Relaxed structures from a DFT study of benzotriazole adsorbed on Si(100)-(2×1), with one Cl on each dimer atom

They can include metastable forms and reference structures, such as a clean host or a free molecule. Learned potentials proposed many of the starting structures, and made any amorphous part.

A slab (C6Cl8H21N3Si56), relaxed in r2SCAN+rVV10 with the first 32 atoms held:
94
Lattice="10.8715 0 0 0 10.8715 0 0 0 32" pbc="T T F"
H 0.805 0.805 5.004
H 6.24 0.804 5
H 1.913 1.913 5.004
H 7.35 1.914 5
H 3.523 3.523 5.004
H 8.958 3.522 5
H 4.63 4.63 5.004
H 10.068 4.632 5
H 0.804 6.24 5
H 6.241 6.241 5.004
H 7.348 7.348 5.004
H 1.914 7.35 5
H 3.522 8.958 5
H 8.959 8.959 5.004
H 4.632 10.068 5
H 10.066 10.066 5.004
Si 0 0 5.927
Si 5.436 0 5.927
Si 2.718 2.718 5.927
Si 8.154 2.718 5.927
Si 0 5.436 5.927
Si 5.436 5.436 5.927
Si 2.718 8.154 5.927
Si 8.154 8.154 5.927
Si 4.077 1.359 7.286
Si 9.513 1.359 7.286
Si 1.359 4.077 7.286
Si 6.795 4.077 7.286
Si 4.077 6.795 7.286
Si 9.513 6.795 7.286
Si 1.359 9.513 7.286
Si 6.795 9.513 7.286
Si 8.131 0.023 8.643
Si 5.458 2.696 8.643
Si 10.85 2.74 8.642
Si 8.175 5.414 8.642
Si 2.697 5.457 8.643
Si 0.021 8.133 8.643
Si 5.414 8.176 8.642
Si 2.74 10.849 8.642
Si 1.358 1.358 9.92
Si 4.077 4.075 9.924
Si 6.794 6.795 9.921
Si 9.511 9.513 9.923
Si 6.794 1.359 10.079
Si 9.511 4.075 10.076
Si 1.358 6.795 10.076
Si 4.078 9.513 10.077
Si 10.87 0.001 11.243
Si 2.719 2.711 11.243
Si 5.438 5.434 11.245
Si 8.15 8.154 11.244
Si 5.435 0 11.477
Si 8.153 2.717 11.477
Si 10.869 5.435 11.47
Si 2.717 8.156 11.471
Si 9.577 1.292 12.728
Si 4.007 1.419 12.731
Si 1.419 4.005 12.715
Si 6.732 4.143 12.731
Si 4.143 6.732 12.72
Si 9.444 6.859 12.72
Si 6.859 9.446 12.729
Si 1.295 9.582 12.72
Si 0.505 2.211 13.938
Si 4.932 3.218 13.936
Si 3.221 4.926 13.914
Si 7.65 5.945 13.943
Si 5.934 7.651 13.943
Si 10.374 8.652 13.927
Si 8.662 10.361 13.94
Si 2.213 0.497 13.953
Cl 2.69 5.423 15.849
Cl 0.002 2.725 15.87
Cl 5.414 2.738 15.88
Cl 8.156 5.469 15.884
Cl 0.006 8.147 15.852
Cl 5.41 8.153 15.872
Cl 8.173 10.844 15.882
Cl 2.681 10.865 15.886
H 3.671 6.758 18.279
N 2.955 7.416 18.541
H 1.171 5.094 18.617
N 3.267 8.734 18.616
C 0.8 6.095 18.796
C 1.632 7.216 18.771
N 2.199 9.398 18.901
C 1.149 8.516 19.008
H 9.648 5.499 19.09
C 10.336 6.335 19.061
C 9.84 7.633 19.297
C 10.669 8.737 19.278
H 8.783 7.761 19.493
H 10.296 9.738 19.453

A slab (C6Cl8H21N3Si56), relaxed in r2SCAN+rVV10 with the first 32 atoms held:
94
Lattice="10.8715 0 0 0 10.8715 0 0 0 32" pbc="T T F"
H 0.805 0.805 5.004
H 6.24 0.804 5
H 1.913 1.913 5.004
H 7.35 1.914 5
H 3.523 3.523 5.004
H 8.958 3.522 5
H 4.63 4.63 5.004
H 10.068 4.632 5
H 0.804 6.24 5
H 6.241 6.241 5.004
H 7.348 7.348 5.004
H 1.914 7.35 5
H 3.522 8.958 5
H 8.959 8.959 5.004
H 4.632 10.068 5
H 10.066 10.066 5.004
Si 0 0 5.927
Si 5.436 0 5.927
Si 2.718 2.718 5.927
Si 8.154 2.718 5.927
Si 0 5.436 5.927
Si 5.436 5.436 5.927
Si 2.718 8.154 5.927
Si 8.154 8.154 5.927
Si 4.077 1.359 7.286
Si 9.513 1.359 7.286
Si 1.359 4.077 7.286
Si 6.795 4.077 7.286
Si 4.077 6.795 7.286
Si 9.513 6.795 7.286
Si 1.359 9.513 7.286
Si 6.795 9.513 7.286
Si 8.132 0.022 8.643
Si 5.458 2.696 8.641
Si 10.85 2.739 8.644
Si 8.176 5.415 8.642
Si 2.697 5.458 8.643
Si 0.022 8.132 8.641
Si 5.414 8.176 8.644
Si 2.74 10.85 8.642
Si 1.36 1.357 9.923
Si 4.079 4.077 9.92
Si 6.797 6.795 9.923
Si 9.513 9.51 9.921
Si 6.793 1.359 10.077
Si 9.511 4.078 10.076
Si 1.359 6.797 10.075
Si 4.077 9.515 10.078
Si 2.722 2.717 11.241
Si 5.44 5.433 11.244
Si 8.155 8.154 11.247
Si 0.001 10.866 11.242
Si 5.436 0.002 11.477
Si 8.151 2.718 11.472
Si 10.869 5.44 11.47
Si 2.716 8.158 11.473
Si 9.578 1.292 12.714
Si 4.008 1.423 12.73
Si 1.421 4.011 12.712
Si 6.73 4.141 12.731
Si 4.147 6.735 12.717
Si 9.448 6.862 12.729
Si 6.862 9.449 12.728
Si 1.294 9.581 12.731
Si 2.209 0.508 13.948
Si 0.498 2.218 13.924
Si 4.926 3.225 13.94
Si 3.22 4.936 13.914
Si 7.652 5.939 13.943
Si 5.941 7.651 13.939
Si 10.368 8.659 13.943
Si 8.659 10.374 13.94
Cl 10.846 2.735 15.84
Cl 2.708 5.462 15.847
Cl 2.685 0.044 15.887
Cl 8.164 0.013 15.871
Cl 5.39 2.746 15.892
Cl 8.153 5.436 15.877
Cl 5.439 8.149 15.873
Cl 10.854 8.162 15.882
H 3.525 3.846 18.271
H 1.187 5.747 18.475
N 2.752 3.275 18.572
N 2.943 1.941 18.735
C 0.724 4.796 18.701
C 1.451 3.607 18.767
C 10.237 4.692 18.937
H 9.627 5.586 18.893
N 1.816 1.395 19.041
C 0.85 2.373 19.073
C 9.621 3.46 19.234
C 10.348 2.289 19.313
H 8.552 3.438 19.407
H 9.884 1.338 19.54

A slab (C6Cl8H21N3Si56), relaxed in r2SCAN+rVV10 with the first 32 atoms held:
94
Lattice="10.8715 0 0 0 10.8715 0 0 0 32" pbc="T T F"
H 0.805 0.805 5.004
H 6.24 0.804 5
H 1.913 1.913 5.004
H 7.35 1.914 5
H 3.523 3.523 5.004
H 8.958 3.522 5
H 4.63 4.63 5.004
H 10.068 4.632 5
H 0.804 6.24 5
H 6.241 6.241 5.004
H 7.348 7.348 5.004
H 1.914 7.35 5
H 3.522 8.958 5
H 8.959 8.959 5.004
H 4.632 10.068 5
H 10.066 10.066 5.004
Si 0 0 5.927
Si 5.436 0 5.927
Si 2.718 2.718 5.927
Si 8.154 2.718 5.927
Si 0 5.436 5.927
Si 5.436 5.436 5.927
Si 2.718 8.154 5.927
Si 8.154 8.154 5.927
Si 4.077 1.359 7.286
Si 9.513 1.359 7.286
Si 1.359 4.077 7.286
Si 6.795 4.077 7.286
Si 4.077 6.795 7.286
Si 9.513 6.795 7.286
Si 1.359 9.513 7.286
Si 6.795 9.513 7.286
Si 8.131 0.023 8.642
Si 5.458 2.697 8.643
Si 10.85 2.74 8.643
Si 8.176 5.414 8.644
Si 2.697 5.458 8.642
Si 0.022 8.132 8.643
Si 5.414 8.176 8.642
Si 2.74 10.851 8.644
Si 1.359 1.361 9.923
Si 4.077 4.079 9.922
Si 6.793 6.795 9.923
Si 9.511 9.514 9.92
Si 6.797 1.36 10.077
Si 9.513 4.076 10.078
Si 1.36 6.794 10.075
Si 4.079 9.513 10.077
Si 10.868 0.002 11.242
Si 2.718 2.723 11.244
Si 5.436 5.436 11.246
Si 8.151 8.157 11.243
Si 5.439 0.002 11.473
Si 8.154 2.717 11.477
Si 0.003 5.434 11.473
Si 2.721 8.15 11.47
Si 9.583 1.297 12.73
Si 4.014 1.427 12.718
Si 1.426 4.013 12.731
Si 6.729 4.143 12.728
Si 4.144 6.729 12.727
Si 9.443 6.856 12.716
Si 6.862 9.45 12.73
Si 1.298 9.58 12.712
Si 2.219 0.502 13.924
Si 0.51 2.213 13.945
Si 4.933 3.218 13.942
Si 3.224 4.934 13.945
Si 7.649 5.942 13.94
Si 5.938 7.654 13.942
Si 10.372 8.654 13.914
Si 8.666 10.367 13.941
Cl 0.012 8.123 15.845
Cl 2.727 10.862 15.847
Cl 0.035 2.679 15.885
Cl 5.432 2.708 15.872
Cl 2.739 5.436 15.883
Cl 8.152 5.442 15.874
Cl 5.428 8.163 15.872
Cl 8.2 10.845 15.895
H 10.242 9.786 18.277
H 1.447 7.591 18.454
N 0.217 10.25 18.564
N 0.206 0.726 18.729
C 2.032 8.476 18.669
C 1.466 9.749 18.744
H 3.881 7.433 18.835
C 3.395 8.4 18.886
C 2.227 0.022 19.043
N 1.398 1.119 19.02
C 4.171 9.542 19.173
H 5.236 9.422 19.332
C 3.603 10.797 19.263
H 4.19 0.808 19.485

A slab (C6Cl8H21N3Si56), relaxed in r2SCAN+rVV10 with the first 32 atoms held:
94
Lattice="10.8715 0 0 0 10.8715 0 0 0 32" pbc="T T F"
H 0.805 0.805 5.004
H 6.24 0.804 5
H 1.913 1.913 5.004
H 7.35 1.914 5
H 3.523 3.523 5.004
H 8.958 3.522 5
H 4.63 4.63 5.004
H 10.068 4.632 5
H 0.804 6.24 5
H 6.241 6.241 5.004
H 7.348 7.348 5.004
H 1.914 7.35 5
H 3.522 8.958 5
H 8.959 8.959 5.004
H 4.632 10.068 5
H 10.066 10.066 5.004
Si 0 0 5.927
Si 5.436 0 5.927
Si 2.718 2.718 5.927
Si 8.154 2.718 5.927
Si 0 5.436 5.927
Si 5.436 5.436 5.927
Si 2.718 8.154 5.927
Si 8.154 8.154 5.927
Si 4.077 1.359 7.286
Si 9.513 1.359 7.286
Si 1.359 4.077 7.286
Si 6.795 4.077 7.286
Si 4.077 6.795 7.286
Si 9.513 6.795 7.286
Si 1.359 9.513 7.286
Si 6.795 9.513 7.286
Si 8.131 0.023 8.643
Si 5.458 2.696 8.643
Si 10.849 2.74 8.642
Si 8.175 5.414 8.643
Si 2.697 5.457 8.643
Si 0.021 8.133 8.643
Si 5.414 8.176 8.641
Si 2.74 10.851 8.643
Si 1.359 1.362 9.921
Si 4.078 4.077 9.924
Si 6.793 6.796 9.921
Si 9.512 9.515 9.922
Si 6.795 1.36 10.079
Si 9.512 4.075 10.077
Si 1.359 6.795 10.076
Si 4.079 9.515 10.076
Si 10.87 0.006 11.242
Si 2.719 2.718 11.247
Si 5.438 5.436 11.245
Si 8.151 8.156 11.241
Si 5.436 0.002 11.477
Si 8.153 2.718 11.478
Si -0.001 5.434 11.47
Si 2.72 8.156 11.47
Si 9.578 1.294 12.731
Si 4.009 1.424 12.731
Si 1.421 4.01 12.725
Si 6.731 4.146 12.729
Si 4.144 6.733 12.723
Si 9.443 6.857 12.714
Si 6.862 9.448 12.728
Si 1.295 9.582 12.714
Si 2.208 0.504 13.94
Si 0.5 2.219 13.949
Si 4.933 3.224 13.94
Si 3.221 4.934 13.928
Si 7.655 5.94 13.946
Si 5.944 7.648 13.937
Si 10.375 8.649 13.917
Si 8.666 10.36 13.939
Cl 0.027 8.137 15.835
Cl 0.013 2.735 15.879
Cl 5.427 2.735 15.879
Cl 2.712 5.453 15.864
Cl 8.158 5.462 15.878
Cl 5.444 8.148 15.875
Cl 8.192 10.837 15.887
Cl 2.697 10.868 15.878
N 10.64 4.684 18.725
H 1.771 5.095 18.779
N 9.573 5.404 18.787
N 0.851 5.499 18.82
C 9.939 6.723 18.921
C 0.472 6.797 18.945
H 8.082 7.824 18.985
C 9.163 7.88 19.015
C 1.154 8.008 19.069
H 2.235 8.066 19.08
C 9.832 9.081 19.138
C 0.368 9.142 19.165
H 9.27 10.004 19.209
H 0.846 10.11 19.253
